Relaxed surfaces of Sr2ZnAl3 (Cm)

Miller indices refer to the conventional cell with roughly a = 11.1 Å, b = 4.7 Å, c = 7.8 Å, beta = 134.3°. A slab's termination, or an adsorbate's site, needn't be the most stable one. Unless it was free, the lattice is the bulk crystal's, which may come from another functional.

A (001) slab (9 Al, 6 Sr and 3 Zn atoms), relaxed in PBEsol with the first 6 atoms held:
18
Lattice="4.6849 0 0 -2.3424 5.4972 0 0 0 29.9027" pbc="T T F"
Sr 0 5.448 13.258
Al 2.342 3.27 13.396
Al 0 2.295 14.442
Al 2.342 5.213 15.476
Zn 0 4.288 16.434
Sr 2.342 2.087 16.645
Sr 0 0.067 7.64
Al 0 3.359 8.073
Al 2.342 2.323 8.805
Al 0 5.349 9.932
Zn 2.342 4.358 10.824
Sr 0 2.131 11.127
Sr 2.342 5.412 18.747
Al 0 3.208 19.014
Al 2.342 2.14 20.002
Al 0 5.17 21.131
Zn 2.342 4.199 21.637
Sr 0 1.953 22.239

A (20-1) slab (9 Al, 6 Sr and 3 Zn atoms), relaxed in PBEsol with the first 6 atoms held:
18
Lattice="4.6849 0 0 -2.3424 5.5583 0 0 0 29.72" pbc="T T F"
Sr 0 2.247 13.197
Al 2.342 4.452 13.382
Al 0 5.508 14.346
Zn 2.342 2.481 15.395
Al 0 3.447 16.311
Sr 0 0.11 16.523
Sr 2.342 2.11 7.676
Al 0 4.342 8.188
Al 2.342 5.491 8.795
Zn 0 2.343 9.914
Al 2.342 3.422 10.743
Sr 2.342 0.128 11.111
Sr 2.342 2.247 18.578
Al 0 4.496 18.972
Al 0 0.102 19.843
Zn 0 2.523 20.929
Al 2.342 3.536 21.513
Sr 2.342 0.264 22.107
